Relaxed surfaces of Si5GeAs4 (C2/m)

Miller indices refer to the conventional cell with roughly a = 20.1 Å, b = 3.7 Å, c = 12.9 Å, beta = 96.7°. A slab's termination, or an adsorbate's site, needn't be the most stable one. Unless it was free, the lattice is the bulk crystal's, which may come from another functional.

A (201) slab (16 As, 4 Ge and 20 Si atoms), relaxed in r2SCAN:
40
Lattice="3.7255 0 0 -1.8628 17.1641 0 0 0 26.38" pbc="T T F"
Ge 1.863 8.53 7.143
As 0 11.874 7.23
As 1.863 15.055 7.401
As 0 5.066 7.64
As 1.864 1.126 7.974
Si 0 7.415 7.974
Si 1.863 10.694 8.145
Si 0 13.944 8.393
Si 1.864 16.997 8.757
Si 1.863 4.769 9.131
Si 1.863 2.558 9.886
Si 0 7.495 10.338
Si 1.863 10.6 10.485
Si 0 13.829 10.721
As 1.863 6.181 11.08
Si 1.864 17.067 11.116
As 0.001 2.275 11.382
As 0 9.532 11.522
As 1.862 12.674 11.631
Ge 0.001 15.887 11.97
Ge -0.001 15.295 14.41
As 0.001 1.344 14.749
As 1.863 4.486 14.858
As 1.862 11.743 14.999
As 0 7.837 15.3
Si 1.862 14.115 15.264
Si 1.863 0.189 15.659
Si 0 3.418 15.895
Si 1.863 6.522 16.042
Si -0.001 11.459 16.494
Si 0 9.249 17.249
Si 1.862 14.185 17.623
Si 1.863 0.074 17.987
Si 0 3.324 18.235
Si 1.863 6.603 18.406
As -0.001 12.892 18.406
As 1.862 8.952 18.74
As 1.863 16.127 18.979
As 1.863 2.144 19.15
Ge 0 5.488 19.237
